Relaxed structures from a DFT study of an adlayer of SiH3 on Ni/Si-terminated NiSi(111)

They can include metastable forms and reference structures, such as a clean host or a free molecule. Learned potentials proposed many of the starting structures, and made any amorphous part.

A slab (H3Ni42Si49), relaxed in rev-vdW-DF2 with the first 51 atoms held:
94
Lattice="12.2077 0 0 -3.6401 9.4845 0 0 0 25" pbc="T T F"
Si 10.925 0.632 6
Si 5.643 3.794 6
Si 0.36 6.955 6
Ni 10.224 2.833 6.214
Ni 4.942 5.995 6.214
Ni -0.341 9.156 6.214
Si 5.426 0.475 6.349
Si 0.144 3.637 6.349
Si 7.069 6.798 6.349
Si 1.746 1.488 6.425
Si 8.671 4.65 6.425
Si 3.389 7.811 6.425
Ni 3.874 2.291 6.56
Ni -1.409 5.453 6.56
Ni 5.516 8.614 6.56
Si 8.455 1.331 6.774
Si 3.172 4.492 6.774
Si -2.11 7.654 6.774
Ni 6.365 2.25 7.511
Ni 1.083 5.412 7.511
Ni 8.008 8.573 7.511
Ni -0.119 1.743 7.78
Ni 6.806 4.905 7.78
Ni 1.523 8.066 7.78
Si 9.998 2.662 8.517
Si 4.716 5.824 8.517
Si -0.567 8.985 8.517
Ni 2.372 1.702 8.731
Ni 9.297 4.863 8.731
Ni 4.015 8.025 8.731
Si 6.102 0.357 8.942
Si 4.499 2.505 8.866
Si 0.82 3.518 8.942
Si -0.783 5.667 8.866
Si 7.745 6.68 8.942
Si 6.142 8.828 8.866
Ni 8.229 1.16 9.077
Ni 2.947 4.321 9.077
Ni -2.336 7.483 9.077
Si 0.603 0.2 9.291
Si 7.528 3.361 9.291
Si 2.246 6.522 9.291
Ni 10.721 1.119 10.028
Ni 5.438 4.28 10.028
Ni 0.156 7.441 10.028
Ni 4.236 0.612 10.296
Ni -1.046 3.773 10.296
Ni 5.879 6.934 10.296
Si 2.147 1.531 11.033
Si 9.072 4.692 11.033
Si 3.789 7.854 11.033
Ni 6.706 0.553 11.245
Ni 1.443 3.715 11.228
Ni 8.365 6.885 11.222
Si 8.853 1.345 11.414
Si 3.585 4.522 11.406
Si -1.708 7.688 11.403
Si 5.164 2.382 11.458
Si -0.118 5.529 11.465
Ni 2.023 6.312 11.548
Si 6.806 8.693 11.499
Ni 0.381 0.012 11.582
Ni 7.302 3.171 11.579
Si -0.325 2.224 11.799
Si 6.609 5.393 11.793
Si 1.31 8.534 11.858
Ni 9.765 3.142 12.54
Ni 4.488 6.316 12.535
Ni -0.806 9.471 12.602
Ni 3.265 2.668 12.829
Ni -2.007 5.767 12.837
Ni 4.908 8.954 12.867
Si 6.519 0.346 13.617
Si 1.252 3.458 13.63
Si 8.193 6.638 13.623
Ni 5.72 2.571 13.679
Ni 0.436 5.684 13.682
Ni 7.355 8.868 13.725
Si 7.86 3.231 13.939
Si 2.568 6.372 13.898
Si 0.914 0.096 13.958
Si 9.477 1.259 14.036
Ni -0.525 1.89 13.994
Si 4.219 4.437 14.03
Ni 6.428 5.051 13.988
Si -1.104 7.54 13.956
Ni 1.122 8.228 14.145
Si 4.109 1.073 14.233
Si -1.104 4.09 14.246
Si 5.83 7.251 14.243
H 1.16 8.064 15.841
Si 0.572 9.483 16.272
H -0.687 9.151 17
H 5.279 0.508 17.18

A slab (H3Ni42Si49), relaxed in rev-vdW-DF2 with the first 51 atoms held:
94
Lattice="12.2077 0 0 -3.6401 9.4845 0 0 0 25" pbc="T T F"
Si 10.925 0.632 6
Si 5.643 3.794 6
Si 0.36 6.955 6
Ni 10.224 2.833 6.214
Ni 4.942 5.995 6.214
Ni -0.341 9.156 6.214
Si 5.426 0.475 6.349
Si 0.144 3.637 6.349
Si 7.069 6.798 6.349
Si 1.746 1.488 6.425
Si 8.671 4.65 6.425
Si 3.389 7.811 6.425
Ni 3.874 2.291 6.56
Ni -1.409 5.453 6.56
Ni 5.516 8.614 6.56
Si 8.455 1.331 6.774
Si 3.172 4.492 6.774
Si -2.11 7.654 6.774
Ni 6.365 2.25 7.511
Ni 1.083 5.412 7.511
Ni 8.008 8.573 7.511
Ni -0.119 1.743 7.78
Ni 6.806 4.905 7.78
Ni 1.523 8.066 7.78
Si 9.998 2.662 8.517
Si 4.716 5.824 8.517
Si -0.567 8.985 8.517
Ni 2.372 1.702 8.731
Ni 9.297 4.863 8.731
Ni 4.015 8.025 8.731
Si 6.102 0.357 8.942
Si 4.499 2.505 8.866
Si 0.82 3.518 8.942
Si -0.783 5.667 8.866
Si 7.745 6.68 8.942
Si 6.142 8.828 8.866
Ni 8.229 1.16 9.077
Ni 2.947 4.321 9.077
Ni -2.336 7.483 9.077
Si 0.603 0.2 9.291
Si 7.528 3.361 9.291
Si 2.246 6.522 9.291
Ni 10.721 1.119 10.028
Ni 5.438 4.28 10.028
Ni 0.156 7.441 10.028
Ni 4.236 0.612 10.296
Ni -1.046 3.773 10.296
Ni 5.879 6.934 10.296
Si 2.147 1.531 11.033
Si 9.072 4.692 11.033
Si 3.789 7.854 11.033
Ni 1.439 3.716 11.231
Ni 8.365 6.882 11.227
Ni 6.709 0.562 11.254
Si 8.855 1.339 11.417
Si 3.575 4.514 11.409
Si -1.703 7.672 11.425
Si 5.168 2.378 11.464
Si -0.115 5.529 11.483
Si 6.81 8.69 11.5
Ni 0.384 0.007 11.578
Ni 7.304 3.167 11.577
Ni 2.021 6.333 11.575
Si -0.322 2.223 11.799
Si 6.61 5.389 11.792
Si 1.321 8.543 11.77
Ni 9.763 3.135 12.543
Ni 4.487 6.301 12.543
Ni -0.803 9.462 12.586
Ni 3.285 2.625 12.824
Ni -1.999 5.77 12.855
Ni 4.912 8.944 12.868
Si 1.277 3.432 13.636
Si 8.201 6.621 13.634
Si 6.505 0.293 13.653
Ni 5.716 2.528 13.683
Ni 0.451 5.671 13.706
Ni 7.365 8.854 13.724
Si 0.931 0.075 13.946
Si 7.848 3.196 13.935
Si 2.585 6.351 13.935
Ni 1.146 8.162 13.942
Si 9.488 1.242 14.033
Ni -0.516 1.871 13.993
Si 4.223 4.389 14.018
Ni 6.43 5.029 13.983
Si -1.064 7.545 14.015
Si -1.081 4.073 14.23
Si 5.842 7.234 14.237
Si 4.138 0.951 14.279
Si 3.652 1.047 16.581
H 3.173 2.426 16.915
H 2.604 0.051 16.962
H 4.899 0.762 17.353

A slab (H3Ni42Si49), relaxed in rev-vdW-DF2 with the first 51 atoms held:
94
Lattice="12.2077 0 0 -3.6401 9.4845 0 0 0 25" pbc="T T F"
Si 10.925 0.632 6
Si 5.643 3.794 6
Si 0.36 6.955 6
Ni 10.224 2.833 6.214
Ni 4.942 5.995 6.214
Ni -0.341 9.156 6.214
Si 5.426 0.475 6.349
Si 0.144 3.637 6.349
Si 7.069 6.798 6.349
Si 1.746 1.488 6.425
Si 8.671 4.65 6.425
Si 3.389 7.811 6.425
Ni 3.874 2.291 6.56
Ni -1.409 5.453 6.56
Ni 5.516 8.614 6.56
Si 8.455 1.331 6.774
Si 3.172 4.492 6.774
Si -2.11 7.654 6.774
Ni 6.365 2.25 7.511
Ni 1.083 5.412 7.511
Ni 8.008 8.573 7.511
Ni -0.119 1.743 7.78
Ni 6.806 4.905 7.78
Ni 1.523 8.066 7.78
Si 9.998 2.662 8.517
Si 4.716 5.824 8.517
Si -0.567 8.985 8.517
Ni 2.372 1.702 8.731
Ni 9.297 4.863 8.731
Ni 4.015 8.025 8.731
Si 6.102 0.357 8.942
Si 4.499 2.505 8.866
Si 0.82 3.518 8.942
Si -0.783 5.667 8.866
Si 7.745 6.68 8.942
Si 6.142 8.828 8.866
Ni 8.229 1.16 9.077
Ni 2.947 4.321 9.077
Ni -2.336 7.483 9.077
Si 0.603 0.2 9.291
Si 7.528 3.361 9.291
Si 2.246 6.522 9.291
Ni 10.721 1.119 10.028
Ni 5.438 4.28 10.028
Ni 0.156 7.441 10.028
Ni 4.236 0.612 10.296
Ni -1.046 3.773 10.296
Ni 5.879 6.934 10.296
Si 2.147 1.531 11.033
Si 9.072 4.692 11.033
Si 3.789 7.854 11.033
Ni 6.721 0.555 11.231
Ni 1.44 3.72 11.227
Ni 8.351 6.885 11.255
Si 8.857 1.353 11.409
Si 3.579 4.51 11.425
Si -1.71 7.662 11.417
Si 5.168 2.367 11.483
Si -0.116 5.529 11.5
Si 6.81 8.701 11.465
Ni 0.379 0.006 11.577
Ni 7.303 3.171 11.575
Ni 2.026 6.33 11.578
Si -0.315 2.228 11.792
Si 6.604 5.381 11.77
Si 1.32 8.546 11.799
Ni 9.77 3.14 12.543
Ni -0.802 9.458 12.543
Ni 4.48 6.301 12.586
Ni 4.927 8.948 12.824
Ni 3.283 2.608 12.855
Ni -2.014 5.782 12.868
Si 6.559 0.271 13.636
Si 1.275 3.459 13.634
Ni 5.733 2.51 13.706
Ni 0.439 5.693 13.725
Si 8.148 6.615 13.654
Ni 7.358 8.851 13.684
Si 0.923 0.035 13.935
Si 7.867 3.19 13.935
Ni 6.428 5 13.942
Si 2.572 6.398 13.944
Si 9.506 1.227 14.018
Ni -0.495 1.867 13.983
Si 4.218 4.384 14.015
Si -1.077 7.565 14.033
Ni 1.126 8.194 13.993
Si 4.201 0.912 14.23
Si -1.084 4.072 14.237
Si 5.78 7.274 14.279
Si 5.281 7.373 16.579
H 4.203 6.403 16.945
H 4.834 8.762 16.914
H 6.512 7.052 17.362

A slab (H3Ni42Si49), relaxed in rev-vdW-DF2 with the first 51 atoms held:
94
Lattice="12.2077 0 0 -3.6401 9.4845 0 0 0 25" pbc="T T F"
Si 10.925 0.632 6
Si 5.643 3.794 6
Si 0.36 6.955 6
Ni 10.224 2.833 6.214
Ni 4.942 5.995 6.214
Ni -0.341 9.156 6.214
Si 5.426 0.475 6.349
Si 0.144 3.637 6.349
Si 7.069 6.798 6.349
Si 1.746 1.488 6.425
Si 8.671 4.65 6.425
Si 3.389 7.811 6.425
Ni 3.874 2.291 6.56
Ni -1.409 5.453 6.56
Ni 5.516 8.614 6.56
Si 8.455 1.331 6.774
Si 3.172 4.492 6.774
Si -2.11 7.654 6.774
Ni 6.365 2.25 7.511
Ni 1.083 5.412 7.511
Ni 8.008 8.573 7.511
Ni -0.119 1.743 7.78
Ni 6.806 4.905 7.78
Ni 1.523 8.066 7.78
Si 9.998 2.662 8.517
Si 4.716 5.824 8.517
Si -0.567 8.985 8.517
Ni 2.372 1.702 8.731
Ni 9.297 4.863 8.731
Ni 4.015 8.025 8.731
Si 6.102 0.357 8.942
Si 4.499 2.505 8.866
Si 0.82 3.518 8.942
Si -0.783 5.667 8.866
Si 7.745 6.68 8.942
Si 6.142 8.828 8.866
Ni 8.229 1.16 9.077
Ni 2.947 4.321 9.077
Ni -2.336 7.483 9.077
Si 0.603 0.2 9.291
Si 7.528 3.361 9.291
Si 2.246 6.522 9.291
Ni 10.721 1.119 10.028
Ni 5.438 4.28 10.028
Ni 0.156 7.441 10.028
Ni 4.236 0.612 10.296
Ni -1.046 3.773 10.296
Ni 5.879 6.934 10.296
Si 2.147 1.531 11.033
Si 9.072 4.692 11.033
Si 3.789 7.854 11.033
Ni 6.727 0.559 11.2
Ni 1.44 3.735 11.227
Ni 8.37 6.882 11.223
Si 8.861 1.352 11.411
Si 3.577 4.522 11.381
Si -1.705 7.684 11.404
Si 5.18 2.37 11.468
Si -0.105 5.537 11.46
Si 6.811 8.69 11.495
Ni 0.379 0.011 11.58
Ni 7.308 3.173 11.585
Ni 2.033 6.362 11.615
Si -0.318 2.23 11.794
Si 6.609 5.393 11.795
Si 1.314 8.558 11.848
Ni 9.774 3.15 12.54
Ni 4.487 6.3 12.532
Ni -0.815 9.474 12.594
Ni 3.275 2.633 12.787
Ni -1.996 5.774 12.839
Ni 4.912 8.951 12.838
Si 6.565 0.391 13.565
Si 1.27 3.459 13.62
Si 8.179 6.645 13.62
Ni 5.729 2.579 13.711
Ni 0.436 5.692 13.678
Ni 7.327 8.867 13.733
Si 7.877 3.243 13.949
Si 0.888 0.059 13.954
Si 9.476 1.267 14.03
Ni -0.517 1.887 13.989
Si 4.233 4.378 14.01
Ni 6.432 5.057 13.988
Si 2.614 6.197 14.007
Si -1.122 7.553 13.983
Ni 1.066 8.299 14.12
Si 4.153 1.058 14.205
Si -1.09 4.089 14.245
Si 5.781 7.258 14.248
H 1.142 8.49 15.742
Si 2.491 7.57 15.895
H 3.565 8.517 16.328
H 2.008 6.764 17.059

A slab (H9Ni42Si51), relaxed in rev-vdW-DF2 with the first 51 atoms held:
102
Lattice="12.2077 0 0 -3.6401 9.4845 0 0 0 25" pbc="T T F"
Si 10.925 0.632 6
Si 5.643 3.794 6
Si 0.36 6.955 6
Ni 10.224 2.833 6.214
Ni 4.942 5.995 6.214
Ni -0.341 9.156 6.214
Si 5.426 0.475 6.349
Si 0.144 3.637 6.349
Si 7.069 6.798 6.349
Si 1.746 1.488 6.425
Si 8.671 4.65 6.425
Si 3.389 7.811 6.425
Ni 3.874 2.291 6.56
Ni -1.409 5.453 6.56
Ni 5.516 8.614 6.56
Si 8.455 1.331 6.774
Si 3.172 4.492 6.774
Si -2.11 7.654 6.774
Ni 6.365 2.25 7.511
Ni 1.083 5.412 7.511
Ni 8.008 8.573 7.511
Ni -0.119 1.743 7.78
Ni 6.806 4.905 7.78
Ni 1.523 8.066 7.78
Si 9.998 2.662 8.517
Si 4.716 5.824 8.517
Si -0.567 8.985 8.517
Ni 2.372 1.702 8.731
Ni 9.297 4.863 8.731
Ni 4.015 8.025 8.731
Si 6.102 0.357 8.942
Si 4.499 2.505 8.866
Si 0.82 3.518 8.942
Si -0.783 5.667 8.866
Si 7.745 6.68 8.942
Si 6.142 8.828 8.866
Ni 8.229 1.16 9.077
Ni 2.947 4.321 9.077
Ni -2.336 7.483 9.077
Si 0.603 0.2 9.291
Si 7.528 3.361 9.291
Si 2.246 6.522 9.291
Ni 10.721 1.119 10.028
Ni 5.438 4.28 10.028
Ni 0.156 7.441 10.028
Ni 4.236 0.612 10.296
Ni -1.046 3.773 10.296
Ni 5.879 6.934 10.296
Si 2.147 1.531 11.033
Si 9.072 4.692 11.033
Si 3.789 7.854 11.033
Ni 6.707 0.559 11.245
Ni 1.425 3.721 11.245
Ni 8.35 6.883 11.245
Si 8.86 1.38 11.399
Si 5.157 2.389 11.438
Si 3.577 4.543 11.399
Si -0.125 5.55 11.438
Si -1.705 7.704 11.399
Si 6.799 8.712 11.438
Ni 0.381 0.001 11.562
Ni 7.306 3.162 11.562
Ni 2.024 6.324 11.562
Si -0.332 2.217 11.863
Si 6.594 5.379 11.863
Si 1.311 8.54 11.863
Ni 2.85 0.005 12.584
Ni 9.775 3.166 12.584
Ni 4.493 6.329 12.585
Ni 3.248 2.669 12.813
Ni -2.034 5.829 12.813
Ni 4.891 8.991 12.813
Si 6.512 0.356 13.616
Ni 5.726 2.57 13.645
Si 1.23 3.518 13.616
Ni 0.444 5.731 13.645
Si 8.157 6.68 13.616
Ni 7.369 8.894 13.644
Si 0.927 0.108 13.921
Si 7.852 3.269 13.921
Si 2.569 6.432 13.921
Si 9.468 1.25 13.963
Si 4.186 4.412 13.964
Si -1.099 7.572 13.964
Si 4.097 1.1 14.233
Ni -0.525 1.94 14.159
Si -1.186 4.261 14.233
Ni 6.401 5.102 14.158
Si 5.741 7.423 14.232
Ni 1.115 8.263 14.158
H -0.483 1.786 15.865
H 6.45 4.949 15.863
H 1.158 8.11 15.863
Si 4.189 0.037 16.277
Si -1.092 3.198 16.278
Si 5.839 6.36 16.277
H 9.858 2.863 17.007
H 4.583 6.023 17.011
H -0.709 9.186 17.007
H 5.241 0.565 17.196
H -0.04 3.727 17.196
H 6.892 6.892 17.191

A slab (H9Ni42Si51), relaxed in rev-vdW-DF2 with the first 51 atoms held:
102
Lattice="12.2077 0 0 -3.6401 9.4845 0 0 0 25" pbc="T T F"
Si 10.925 0.632 6
Si 5.643 3.794 6
Si 0.36 6.955 6
Ni 10.224 2.833 6.214
Ni 4.942 5.995 6.214
Ni -0.341 9.156 6.214
Si 5.426 0.475 6.349
Si 0.144 3.637 6.349
Si 7.069 6.798 6.349
Si 1.746 1.488 6.425
Si 8.671 4.65 6.425
Si 3.389 7.811 6.425
Ni 3.874 2.291 6.56
Ni -1.409 5.453 6.56
Ni 5.516 8.614 6.56
Si 8.455 1.331 6.774
Si 3.172 4.492 6.774
Si -2.11 7.654 6.774
Ni 6.365 2.25 7.511
Ni 1.083 5.412 7.511
Ni 8.008 8.573 7.511
Ni -0.119 1.743 7.78
Ni 6.806 4.905 7.78
Ni 1.523 8.066 7.78
Si 9.998 2.662 8.517
Si 4.716 5.824 8.517
Si -0.567 8.985 8.517
Ni 2.372 1.702 8.731
Ni 9.297 4.863 8.731
Ni 4.015 8.025 8.731
Si 6.102 0.357 8.942
Si 4.499 2.505 8.866
Si 0.82 3.518 8.942
Si -0.783 5.667 8.866
Si 7.745 6.68 8.942
Si 6.142 8.828 8.866
Ni 8.229 1.16 9.077
Ni 2.947 4.321 9.077
Ni -2.336 7.483 9.077
Si 0.603 0.2 9.291
Si 7.528 3.361 9.291
Si 2.246 6.522 9.291
Ni 10.721 1.119 10.028
Ni 5.438 4.28 10.028
Ni 0.156 7.441 10.028
Ni 4.236 0.612 10.296
Ni -1.046 3.773 10.296
Ni 5.879 6.934 10.296
Si 2.147 1.531 11.033
Si 9.072 4.692 11.033
Si 3.789 7.854 11.033
Ni 6.703 0.556 11.248
Ni 1.425 3.729 11.264
Ni 8.35 6.893 11.254
Si 8.851 1.36 11.419
Si 3.581 4.522 11.422
Si -0.126 5.545 11.446
Si -1.715 7.694 11.404
Si 5.16 2.385 11.465
Si 6.802 8.708 11.468
Ni 0.377 0.019 11.59
Ni 7.302 3.179 11.587
Ni 2.025 6.316 11.556
Si -0.324 2.222 11.773
Si 6.605 5.387 11.773
Si 1.31 8.535 11.862
Ni 9.77 3.142 12.576
Ni 4.49 6.312 12.569
Ni -0.798 9.467 12.6
Ni 3.251 2.661 12.837
Ni -2.018 5.779 12.814
Ni 4.91 8.956 12.825
Si 6.531 0.324 13.621
Ni 0.443 5.673 13.647
Si 8.154 6.608 13.649
Ni 5.738 2.549 13.68
Si 1.213 3.445 13.661
Ni 7.367 8.842 13.683
Ni -0.516 1.852 13.945
Si 7.877 3.241 13.95
Ni 6.42 5.022 13.948
Si 2.568 6.385 13.904
Si -1.089 7.516 13.949
Si 0.925 0.063 13.961
Si 9.492 1.217 14.012
Si 4.22 4.409 14.021
Ni 1.123 8.225 14.15
Si 4.111 1.071 14.238
Si -1.159 4.121 14.278
Si 5.771 7.288 14.278
H 1.15 8.052 15.847
Si 0.569 9.474 16.277
Si 10.55 4.252 16.575
Si 5.235 7.413 16.568
H -2.127 5.639 16.892
H 4.147 6.453 16.935
H 4.781 8.806 16.885
H 9.496 3.27 16.979
H -0.695 9.146 16.998
H 5.276 0.492 17.19
H -0.416 3.972 17.359
H 6.448 7.099 17.384

A slab (H9Ni42Si51), relaxed in rev-vdW-DF2 with the first 51 atoms held:
102
Lattice="12.2077 0 0 -3.6401 9.4845 0 0 0 25" pbc="T T F"
Si 10.925 0.632 6
Si 5.643 3.794 6
Si 0.36 6.955 6
Ni 10.224 2.833 6.214
Ni 4.942 5.995 6.214
Ni -0.341 9.156 6.214
Si 5.426 0.475 6.349
Si 0.144 3.637 6.349
Si 7.069 6.798 6.349
Si 1.746 1.488 6.425
Si 8.671 4.65 6.425
Si 3.389 7.811 6.425
Ni 3.874 2.291 6.56
Ni -1.409 5.453 6.56
Ni 5.516 8.614 6.56
Si 8.455 1.331 6.774
Si 3.172 4.492 6.774
Si -2.11 7.654 6.774
Ni 6.365 2.25 7.511
Ni 1.083 5.412 7.511
Ni 8.008 8.573 7.511
Ni -0.119 1.743 7.78
Ni 6.806 4.905 7.78
Ni 1.523 8.066 7.78
Si 9.998 2.662 8.517
Si 4.716 5.824 8.517
Si -0.567 8.985 8.517
Ni 2.372 1.702 8.731
Ni 9.297 4.863 8.731
Ni 4.015 8.025 8.731
Si 6.102 0.357 8.942
Si 4.499 2.505 8.866
Si 0.82 3.518 8.942
Si -0.783 5.667 8.866
Si 7.745 6.68 8.942
Si 6.142 8.828 8.866
Ni 8.229 1.16 9.077
Ni 2.947 4.321 9.077
Ni -2.336 7.483 9.077
Si 0.603 0.2 9.291
Si 7.528 3.361 9.291
Si 2.246 6.522 9.291
Ni 10.721 1.119 10.028
Ni 5.438 4.28 10.028
Ni 0.156 7.441 10.028
Ni 4.236 0.612 10.296
Ni -1.046 3.773 10.296
Ni 5.879 6.934 10.296
Si 2.147 1.531 11.033
Si 9.072 4.692 11.033
Si 3.789 7.854 11.033
Ni 6.704 0.559 11.243
Ni 1.422 3.717 11.253
Ni 8.351 6.894 11.258
Si 8.847 1.375 11.401
Si 3.579 4.527 11.418
Si -0.126 5.547 11.441
Si -1.704 7.699 11.402
Si 6.798 8.711 11.442
Si 5.158 2.387 11.462
Ni 7.301 3.182 11.59
Ni 2.022 6.32 11.557
Ni -3.258 9.482 11.56
Si 6.605 5.387 11.773
Si -0.336 2.213 11.863
Si 1.312 8.54 11.863
Ni 9.769 3.151 12.594
Ni 4.492 6.319 12.563
Ni -0.793 9.483 12.589
Ni 3.25 2.674 12.833
Ni -2.035 5.82 12.819
Ni 4.907 8.952 12.805
Si 6.528 0.339 13.612
Si 1.228 3.501 13.627
Ni 0.445 5.717 13.646
Ni 7.362 8.847 13.645
Ni 5.733 2.561 13.679
Si 8.134 6.621 13.653
Si 0.912 0.08 13.919
Si 2.58 6.414 13.907
Si 9.466 1.207 13.954
Si 7.865 3.265 13.962
Si 4.209 4.427 14.027
Ni 6.407 5.038 13.95
Si -1.09 7.561 13.957
Si 4.102 1.089 14.237
Ni -0.529 1.916 14.154
Si -1.186 4.246 14.237
Ni 1.125 8.245 14.156
Si 5.757 7.301 14.277
H -0.5 1.757 15.857
H 1.173 8.085 15.857
Si 4.211 0.013 16.277
Si -1.104 3.169 16.275
Si 5.203 7.501 16.556
H 4.756 8.907 16.824
H 9.839 2.835 16.991
H 4.109 6.562 16.961
H -0.69 9.162 17.001
H 5.266 0.534 17.193
H -0.053 3.686 17.199
H 6.407 7.214 17.395

A slab (H9Ni42Si51), relaxed in rev-vdW-DF2 with the first 51 atoms held:
102
Lattice="12.2077 0 0 -3.6401 9.4845 0 0 0 25" pbc="T T F"
Si 10.925 0.632 6
Si 5.643 3.794 6
Si 0.36 6.955 6
Ni 10.224 2.833 6.214
Ni 4.942 5.995 6.214
Ni -0.341 9.156 6.214
Si 5.426 0.475 6.349
Si 0.144 3.637 6.349
Si 7.069 6.798 6.349
Si 1.746 1.488 6.425
Si 8.671 4.65 6.425
Si 3.389 7.811 6.425
Ni 3.874 2.291 6.56
Ni -1.409 5.453 6.56
Ni 5.516 8.614 6.56
Si 8.455 1.331 6.774
Si 3.172 4.492 6.774
Si -2.11 7.654 6.774
Ni 6.365 2.25 7.511
Ni 1.083 5.412 7.511
Ni 8.008 8.573 7.511
Ni -0.119 1.743 7.78
Ni 6.806 4.905 7.78
Ni 1.523 8.066 7.78
Si 9.998 2.662 8.517
Si 4.716 5.824 8.517
Si -0.567 8.985 8.517
Ni 2.372 1.702 8.731
Ni 9.297 4.863 8.731
Ni 4.015 8.025 8.731
Si 6.102 0.357 8.942
Si 4.499 2.505 8.866
Si 0.82 3.518 8.942
Si -0.783 5.667 8.866
Si 7.745 6.68 8.942
Si 6.142 8.828 8.866
Ni 8.229 1.16 9.077
Ni 2.947 4.321 9.077
Ni -2.336 7.483 9.077
Si 0.603 0.2 9.291
Si 7.528 3.361 9.291
Si 2.246 6.522 9.291
Ni 10.721 1.119 10.028
Ni 5.438 4.28 10.028
Ni 0.156 7.441 10.028
Ni 4.236 0.612 10.296
Ni -1.046 3.773 10.296
Ni 5.879 6.934 10.296
Si 2.147 1.531 11.033
Si 9.072 4.692 11.033
Si 3.789 7.854 11.033
Ni 6.702 0.556 11.248
Ni 1.425 3.729 11.264
Ni 8.349 6.893 11.254
Si 8.851 1.36 11.419
Si 3.581 4.522 11.421
Si -0.126 5.545 11.446
Si -1.715 7.694 11.403
Si 5.16 2.385 11.465
Si 6.802 8.708 11.469
Ni 0.376 0.018 11.59
Ni 7.302 3.179 11.587
Ni 2.024 6.316 11.556
Si -0.324 2.222 11.773
Si 6.605 5.387 11.773
Si 1.31 8.535 11.862
Ni 9.769 3.142 12.576
Ni 4.489 6.312 12.569
Ni -0.798 9.467 12.599
Ni 3.251 2.661 12.836
Ni -2.018 5.779 12.814
Ni 4.91 8.956 12.825
Si 6.531 0.324 13.621
Ni 0.442 5.674 13.647
Si 8.153 6.609 13.649
Ni 5.737 2.549 13.68
Si 1.214 3.445 13.661
Ni 7.367 8.842 13.684
Ni -0.516 1.853 13.945
Ni 6.419 5.022 13.948
Si 2.568 6.386 13.904
Si -1.09 7.516 13.949
Si 0.925 0.064 13.961
Si 9.492 1.217 14.012
Si 7.877 3.241 13.95
Si 4.219 4.409 14.021
Ni 1.122 8.225 14.15
Si 4.11 1.071 14.238
Si -1.158 4.122 14.277
Si 5.77 7.288 14.279
H 1.15 8.055 15.847
Si 0.565 9.475 16.277
Si 10.554 4.26 16.575
Si 5.226 7.41 16.567
H -2.117 5.651 16.887
H 4.152 6.434 16.934
H 4.748 8.797 16.878
H 9.496 3.285 16.985
H -0.701 9.144 16.994
H 5.268 0.494 17.194
H -0.411 3.979 17.358
H 6.44 7.118 17.388

A slab (H12Ni42Si52), relaxed in rev-vdW-DF2 with the first 51 atoms held:
106
Lattice="12.2077 0 0 -3.6401 9.4845 0 0 0 25" pbc="T T F"
Si 10.925 0.632 6
Si 5.643 3.794 6
Si 0.36 6.955 6
Ni 10.224 2.833 6.214
Ni 4.942 5.995 6.214
Ni -0.341 9.156 6.214
Si 5.426 0.475 6.349
Si 0.144 3.637 6.349
Si 7.069 6.798 6.349
Si 1.746 1.488 6.425
Si 8.671 4.65 6.425
Si 3.389 7.811 6.425
Ni 3.874 2.291 6.56
Ni -1.409 5.453 6.56
Ni 5.516 8.614 6.56
Si 8.455 1.331 6.774
Si 3.172 4.492 6.774
Si -2.11 7.654 6.774
Ni 6.365 2.25 7.511
Ni 1.083 5.412 7.511
Ni 8.008 8.573 7.511
Ni -0.119 1.743 7.78
Ni 6.806 4.905 7.78
Ni 1.523 8.066 7.78
Si 9.998 2.662 8.517
Si 4.716 5.824 8.517
Si -0.567 8.985 8.517
Ni 2.372 1.702 8.731
Ni 9.297 4.863 8.731
Ni 4.015 8.025 8.731
Si 6.102 0.357 8.942
Si 4.499 2.505 8.866
Si 0.82 3.518 8.942
Si -0.783 5.667 8.866
Si 7.745 6.68 8.942
Si 6.142 8.828 8.866
Ni 8.229 1.16 9.077
Ni 2.947 4.321 9.077
Ni -2.336 7.483 9.077
Si 0.603 0.2 9.291
Si 7.528 3.361 9.291
Si 2.246 6.522 9.291
Ni 10.721 1.119 10.028
Ni 5.438 4.28 10.028
Ni 0.156 7.441 10.028
Ni 4.236 0.612 10.296
Ni -1.046 3.773 10.296
Ni 5.879 6.934 10.296
Si 2.147 1.531 11.033
Si 9.072 4.692 11.033
Si 3.789 7.854 11.033
Ni 6.706 0.574 11.245
Ni 1.43 3.72 11.241
Ni 8.353 6.892 11.228
Si 8.855 1.391 11.382
Si 5.168 2.393 11.431
Si 3.58 4.55 11.401
Si -1.705 7.699 11.404
Si 6.804 8.713 11.431
Si -0.128 5.547 11.45
Ni 0.382 0.002 11.564
Ni 7.311 3.207 11.617
Ni 2.021 6.326 11.561
Si 6.586 5.395 11.834
Si -0.333 2.22 11.864
Si 1.315 8.544 11.863
Ni 2.859 0.005 12.577
Ni 9.768 3.163 12.594
Ni 4.478 6.341 12.606
Ni 3.261 2.67 12.812
Ni -2.053 5.828 12.828
Ni 4.902 8.975 12.754
Si 6.535 0.348 13.61
Ni 5.722 2.569 13.645
Si 1.234 3.526 13.606
Si 8.129 6.718 13.59
Ni 7.361 8.895 13.646
Ni 0.428 5.733 13.657
Si 0.932 0.085 13.92
Si 2.553 6.44 13.923
Si 9.488 1.192 13.957
Si 7.892 3.078 14.011
Si 4.156 4.426 13.973
Si -1.104 7.579 13.971
Ni 6.341 5.158 14.092
Si 4.1 1.097 14.233
Ni -0.505 1.93 14.153
Si -1.198 4.246 14.238
Ni 1.113 8.268 14.164
Si 5.692 7.446 14.295
H 6.275 5.294 15.711
H -0.402 1.755 15.848
Si 7.637 4.406 15.92
H 1.157 8.111 15.869
Si 4.199 0.043 16.284
Si -1.007 3.164 16.273
H 8.662 5.363 16.442
Si 5.122 7.788 16.555
H 4.652 9.197 16.758
H 7.111 3.563 17.04
H 4.046 6.848 17.009
H -0.699 9.198 17.016
H 9.983 2.808 17.063
H 0.07 3.714 17.148
H 5.257 0.571 17.194
H 6.33 7.554 17.408
